Relaxed structures: Fm-3m SrF2(111) on F-43m BeS(100)

5 cells of SrF2(111) on 6 of BeS(100), with [1-21] along [01-1]; the film is strained by +1.1% and −2.7% in the plane and +0.9% along its normal. The learned potential PET-MAD placed the film on the substrate, for up to three pairs of terminations. DFT then relaxed up to 6 Å on each side of the interface, with the rest of the substrate held and the rest of the film rigid, and the same atoms of each slab alone.

The interface (48 Be, 60 F, 48 S and 30 Sr atoms), relaxed in r2SCAN+rVV10:
186
Lattice="0 6.8798 0 -10.3196 -3.4399 0 0 0 51.2" pbc="T T F"
Be -6.879 0.002 6.657
Be 0 0.002 6.657
Be -3.439 3.442 6.657
S -6.879 -1.857 6.822
S -3.439 1.583 6.822
S -6.882 1.859 6.821
S -0.003 1.859 6.821
S 0 5.023 6.822
S -3.442 5.299 6.821
Be -8.601 -1.721 8.073
Be -8.599 1.717 8.074
Be -5.161 1.719 8.073
Be -1.719 1.717 8.074
Be -5.159 5.156 8.074
Be -1.721 5.159 8.073
S -8.594 -0.001 9.299
S -5.165 -0.002 9.298
S -1.714 -0.001 9.299
S -8.605 3.438 9.298
S -5.154 3.439 9.299
S -1.726 3.438 9.298
Be -6.88 0 10.516
Be -3.439 0 10.508
Be 0 0 10.516
Be -6.879 3.44 10.508
Be -3.44 3.44 10.516
Be 0 3.44 10.508
S -6.88 -1.72 11.711
S -6.88 1.72 11.711
S -3.44 1.72 11.711
S 0 1.72 11.711
S -3.44 5.16 11.711
S 0 5.16 11.711
Be -8.6 -1.72 12.927
Be -5.16 -1.72 12.927
Be -8.6 1.72 12.927
Be -5.16 1.72 12.927
Be -1.72 1.72 12.927
Be -1.72 5.16 12.927
S -8.6 0 14.144
S -5.16 0 14.144
S -1.72 0 14.144
S -8.6 3.44 14.144
S -5.16 3.44 14.144
S -1.72 3.44 14.144
Be -6.88 0 15.36
Be -3.44 0 15.36
Be 0 0 15.36
Be -6.88 3.44 15.36
Be -3.44 3.44 15.36
Be 0 3.44 15.36
S -6.88 -1.72 16.576
S -6.88 1.72 16.576
S -3.44 1.72 16.576
S 0 1.72 16.576
S -3.44 5.16 16.576
S 0 5.16 16.576
Be -8.6 -1.72 17.792
Be -5.16 -1.72 17.792
Be -8.6 1.72 17.792
Be -5.16 1.72 17.792
Be -1.72 1.72 17.792
Be -1.72 5.16 17.792
S -8.6 0 19.008
S -5.16 0 19.008
S -1.72 0 19.008
S -8.6 3.44 19.008
S -5.16 3.44 19.008
S -1.72 3.44 19.008
Be -6.881 -0.007 20.219
Be -3.437 -0.001 20.219
Be 0 0.022 20.223
Be -6.881 3.44 20.218
Be -3.438 3.436 20.221
Be 0 3.426 20.232
S -6.913 -1.725 21.433
S -10.318 1.733 21.407
S -6.857 1.718 21.423
S -3.406 1.715 21.434
S -3.458 5.16 21.429
S -0.002 1.716 21.48
Be -8.599 1.737 22.613
Be -5.096 1.683 22.635
Be -5.221 5.126 22.633
Be -1.714 5.178 22.619
Be -8.597 -1.721 22.707
Be -1.724 1.716 22.713
S -5.242 -0.022 23.878
S -1.704 -0.03 23.936
S -8.549 0.053 23.886
S -8.617 3.412 23.924
S -5.068 3.422 23.87
S -1.762 3.493 23.891
Be -3.492 -0.731 24.434
Be -6.825 2.735 24.429
Be -10.312 0.688 24.489
F -10.3 1.493 25.809
F -6.613 2.065 25.8
F -3.699 5.479 25.813
F -8.239 -1.65 26.54
F -2 1.796 26.547
Sr -10.282 -2.832 26.72
Sr -4.043 0.814 26.917
Sr -6.187 4.264 26.909
Sr -8.223 0.624 26.961
Sr -2.038 4.067 26.967
F -6.033 -0.322 27.711
F -4.217 3.104 27.712
F -2.005 -0.537 27.774
F -10.285 -0.358 27.8
F -8.258 2.9 27.779
F -10.286 -2.775 29.35
F -8.181 0.644 29.443
F -4.071 0.71 29.378
F -2.068 4.086 29.444
F -6.173 4.152 29.372
Sr -10.284 -0.478 30.242
Sr -2.004 -0.451 30.239
Sr -8.244 2.988 30.235
Sr -6.145 -0.445 30.275
Sr -4.104 2.994 30.277
F -8.219 -1.583 31.101
F -10.283 1.856 31.101
F -6.155 1.856 31.101
F -2.028 1.856 31.101
F -4.091 5.296 31.101
F -10.283 -0.474 32.761
F -6.155 -0.474 32.761
F -2.028 -0.474 32.761
F -8.219 2.966 32.761
F -4.091 2.966 32.761
Sr -8.219 -1.602 33.612
Sr -10.283 1.838 33.612
Sr -6.155 1.838 33.612
Sr -2.028 1.838 33.612
Sr -4.091 5.278 33.612
F -10.283 -2.73 34.464
F -8.219 0.71 34.464
F -4.091 0.71 34.464
F -6.155 4.15 34.464
F -2.028 4.15 34.464
F -8.219 -1.621 36.124
F -10.283 1.819 36.124
F -6.155 1.819 36.124
F -2.028 1.819 36.124
F -4.091 5.259 36.124
Sr -10.283 -2.749 36.975
Sr -8.219 0.691 36.975
Sr -4.091 0.691 36.975
Sr -6.155 4.131 36.975
Sr -2.028 4.131 36.975
F -10.283 -0.437 37.827
F -6.155 -0.437 37.827
F -2.028 -0.437 37.827
F -8.219 3.003 37.827
F -4.091 3.003 37.827
F -10.283 -2.767 39.486
F -8.219 0.673 39.486
F -4.091 0.673 39.486
F -6.155 4.112 39.486
F -2.028 4.112 39.486
Sr -10.285 -0.454 40.34
Sr -6.157 -0.454 40.34
Sr -2.029 -0.454 40.34
Sr -8.221 2.986 40.34
Sr -4.093 2.986 40.34
F -8.218 -1.581 41.197
F -10.282 1.859 41.197
F -6.154 1.859 41.197
F -2.026 1.859 41.197
F -4.09 5.299 41.197
F -10.28 -0.483 42.826
F -6.152 -0.483 42.826
F -2.024 -0.483 42.826
F -8.216 2.957 42.826
F -4.088 2.957 42.826
Sr -8.218 -1.612 43.683
Sr -10.282 1.828 43.683
Sr -6.154 1.828 43.683
Sr -2.026 1.828 43.683
Sr -4.09 5.268 43.683
F -10.279 -2.747 44.52
F -8.215 0.693 44.52
F -4.087 0.693 44.52
F -6.151 4.133 44.52
F -2.023 4.133 44.52

The strained slab of Fm-3m SrF2(111) alone (60 F and 30 Sr atoms), relaxed in r2SCAN+rVV10:
90
Lattice="0 6.8798 0 -10.3196 -3.4399 0 0 0 32" pbc="T T F"
F -8.209 -1.619 6.772
F -10.272 1.821 6.772
F -6.145 1.82 6.77
F -2.018 1.821 6.774
F -4.081 5.26 6.775
Sr -10.275 -2.756 7.61
Sr -8.21 0.684 7.611
Sr -4.083 0.684 7.61
Sr -6.148 4.124 7.612
Sr -2.019 4.125 7.614
F -10.273 -0.442 8.47
F -6.145 -0.443 8.471
F -2.017 -0.444 8.471
F -8.21 2.995 8.47
F -4.081 2.996 8.47
F -10.274 -2.783 10.098
F -8.211 0.657 10.099
F -4.082 0.657 10.1
F -6.146 4.097 10.098
F -2.018 4.098 10.098
Sr -10.275 -0.47 10.955
Sr -6.146 -0.47 10.956
Sr -2.02 -0.47 10.957
Sr -8.212 2.97 10.957
Sr -4.083 2.97 10.956
F -8.211 -1.596 11.81
F -10.274 1.844 11.81
F -6.147 1.844 11.81
F -2.019 1.844 11.81
F -4.083 5.284 11.81
F -10.274 -0.487 13.47
F -6.147 -0.487 13.47
F -2.019 -0.487 13.47
F -8.21 2.953 13.47
F -4.083 2.953 13.47
Sr -8.21 -1.615 14.322
Sr -10.274 1.825 14.322
Sr -6.147 1.825 14.322
Sr -2.019 1.825 14.322
Sr -4.083 5.265 14.322
F -10.274 -2.743 15.173
F -8.211 0.697 15.173
F -4.083 0.697 15.173
F -6.147 4.137 15.173
F -2.019 4.137 15.173
F -8.21 -1.633 16.833
F -10.274 1.807 16.833
F -6.147 1.807 16.833
F -2.019 1.807 16.833
F -4.083 5.246 16.833
Sr -10.274 -2.761 17.684
Sr -8.21 0.679 17.684
Sr -4.083 0.679 17.684
Sr -6.147 4.118 17.684
Sr -2.019 4.118 17.684
F -10.274 -0.45 18.536
F -6.147 -0.449 18.536
F -2.019 -0.45 18.536
F -8.211 2.99 18.536
F -4.083 2.99 18.536
F -10.274 -2.78 20.196
F -8.21 0.66 20.196
F -4.083 0.66 20.196
F -6.147 4.1 20.196
F -2.019 4.1 20.196
Sr -10.276 -0.467 21.049
Sr -6.149 -0.467 21.049
Sr -2.021 -0.467 21.049
Sr -8.212 2.973 21.049
Sr -4.085 2.973 21.049
F -8.209 -1.594 21.906
F -10.273 1.846 21.906
F -6.145 1.846 21.906
F -2.018 1.846 21.906
F -4.081 5.286 21.906
F -10.271 -0.495 23.535
F -6.143 -0.495 23.535
F -2.015 -0.495 23.535
F -8.207 2.945 23.535
F -4.079 2.945 23.535
Sr -8.209 -1.624 24.393
Sr -10.273 1.816 24.393
Sr -6.145 1.816 24.393
Sr -2.017 1.816 24.393
Sr -4.081 5.255 24.393
F -10.27 -2.759 25.23
F -8.206 0.681 25.23
F -4.079 0.681 25.23
F -6.142 4.12 25.23
F -2.015 4.12 25.23

The interface (48 Be, 60 F, 48 S and 30 Sr atoms), relaxed in r2SCAN+rVV10:
186
Lattice="0 6.8798 0 -10.3196 -3.4399 0 0 0 53.76" pbc="T T F"
S -6.882 -1.716 6.633
S -3.443 1.724 6.633
S -0.003 5.164 6.633
Be -8.174 -1.722 8.057
Be -5.594 -1.722 8.058
Be -9.034 1.718 8.058
Be -4.734 1.718 8.057
Be -2.154 1.718 8.058
Be -1.294 5.158 8.057
S -8.6 -0.002 9.149
S -1.72 -0.002 9.149
S -5.16 3.438 9.149
S -5.164 -0.002 9.151
S -8.604 3.438 9.151
S -1.725 3.438 9.151
Be -6.882 0.022 10.376
Be -3.442 -0.024 10.372
Be -0.003 0.022 10.376
Be -6.882 3.415 10.372
Be -0.002 3.415 10.372
Be -3.442 3.462 10.376
S -6.879 -1.723 11.569
S -6.88 1.721 11.592
S -3.44 1.717 11.569
S 0 1.721 11.592
S -3.44 5.16 11.592
S 0 5.157 11.569
Be -8.6 -1.72 12.789
Be -5.16 -1.72 12.789
Be -8.6 1.72 12.789
Be -5.16 1.72 12.789
Be -1.72 1.72 12.789
Be -1.72 5.16 12.789
S -8.6 0 14.005
S -5.16 0 14.005
S -1.72 0 14.005
S -8.6 3.44 14.005
S -5.16 3.44 14.005
S -1.72 3.44 14.005
Be -6.88 0 15.221
Be -3.44 0 15.221
Be 0 0 15.221
Be -6.88 3.44 15.221
Be -3.44 3.44 15.221
Be 0 3.44 15.221
S -6.88 -1.72 16.438
S -6.88 1.72 16.438
S -3.44 1.72 16.438
S 0 1.72 16.438
S -3.44 5.16 16.438
S 0 5.16 16.438
Be -8.6 -1.72 17.654
Be -5.16 -1.72 17.654
Be -8.6 1.72 17.654
Be -5.16 1.72 17.654
Be -1.72 1.72 17.654
Be -1.72 5.16 17.654
S -8.6 0 18.87
S -5.16 0 18.87
S -1.72 0 18.87
S -8.6 3.44 18.87
S -5.16 3.44 18.87
S -1.72 3.44 18.87
Be -6.88 0 20.086
Be -3.44 0 20.086
Be 0 0 20.086
Be -6.88 3.44 20.086
Be -3.44 3.44 20.086
Be 0 3.44 20.086
S -6.881 -1.721 21.29
S -6.879 1.719 21.304
S -3.439 1.717 21.289
S -0.001 1.717 21.307
S -3.44 5.16 21.302
S 0.001 5.161 21.29
Be -8.578 -1.724 22.512
Be -5.181 -1.722 22.506
Be -8.619 1.723 22.509
Be -5.137 1.713 22.509
Be -1.743 1.712 22.511
Be -1.7 5.163 22.506
S -8.603 0.002 23.732
S -5.163 -0.008 23.737
S -1.725 -0.006 23.747
S -8.593 3.438 23.747
S -5.154 3.434 23.727
S -1.722 3.441 23.722
Be -0.009 3.045 24.84
Be -3.434 3.838 24.846
Be -10.318 -3.035 24.861
Be -3.451 -0.428 24.869
Be -6.888 0.402 24.853
Be -6.861 3.025 24.858
S -0.025 1.735 26.237
S -6.834 1.71 26.253
S -3.463 5.132 26.26
F -7.99 -0.157 28.69
F -3.877 -0.07 28.725
F -10.062 3.258 28.678
F -1.815 3.31 28.699
F -5.92 3.354 28.716
Sr -10.06 -1.282 29.516
Sr -5.929 -1.246 29.542
Sr -7.994 2.164 29.513
Sr -1.81 5.614 29.52
Sr -3.87 2.203 29.551
F -8.002 -2.404 30.375
F -10.059 1.03 30.37
F -1.798 1.045 30.379
F -5.939 1.064 30.386
F -3.866 4.512 30.389
F -10.059 -1.297 32.004
F -5.936 -1.289 32.01
F -8.001 2.144 32.001
F -3.867 2.152 32.013
F -1.801 5.586 32.002
Sr -7.999 -2.424 32.863
Sr -10.06 1.016 32.86
Sr -5.936 1.022 32.87
Sr -1.801 1.017 32.866
Sr -3.867 4.463 32.873
F -7.997 -0.109 33.709
F -3.869 -0.109 33.709
F -10.061 3.33 33.709
F -5.933 3.33 33.709
F -1.805 3.33 33.709
F -7.997 -2.44 35.369
F -10.06 1 35.369
F -5.933 1 35.369
F -1.805 1 35.369
F -3.869 4.44 35.369
Sr -7.997 -0.128 36.221
Sr -3.869 -0.128 36.221
Sr -10.06 3.312 36.221
Sr -5.933 3.312 36.221
Sr -1.805 3.312 36.221
F -10.061 -1.256 37.072
F -5.933 -1.256 37.072
F -7.997 2.184 37.072
F -3.869 2.184 37.072
F -1.805 5.624 37.072
F -7.997 -0.147 38.732
F -3.869 -0.147 38.732
F -10.06 3.293 38.732
F -5.933 3.293 38.732
F -1.805 3.293 38.732
Sr -10.06 -1.275 39.583
Sr -5.933 -1.275 39.583
Sr -7.997 2.165 39.583
Sr -3.869 2.165 39.583
Sr -1.805 5.605 39.583
F -7.997 -2.403 40.435
F -10.061 1.037 40.435
F -5.933 1.037 40.435
F -1.805 1.037 40.435
F -3.869 4.477 40.435
F -10.06 -1.293 42.095
F -5.933 -1.293 42.095
F -7.997 2.147 42.095
F -3.869 2.147 42.095
F -1.805 5.586 42.095
Sr -7.998 -2.42 42.949
Sr -10.062 1.02 42.949
Sr -5.934 1.02 42.949
Sr -1.807 1.02 42.949
Sr -3.871 4.46 42.949
F -7.995 -0.107 43.805
F -3.867 -0.107 43.805
F -10.059 3.333 43.805
F -5.931 3.333 43.805
F -1.803 3.333 43.805
F -7.993 -2.449 45.434
F -10.057 0.991 45.434
F -5.929 0.991 45.434
F -1.801 0.991 45.434
F -3.865 4.431 45.434
Sr -7.995 -0.138 46.292
Sr -3.867 -0.138 46.292
Sr -10.059 3.302 46.292
Sr -5.931 3.302 46.292
Sr -1.803 3.302 46.292
F -10.056 -1.273 47.129
F -5.928 -1.273 47.129
F -7.992 2.167 47.129
F -3.865 2.167 47.129
F -1.801 5.607 47.129
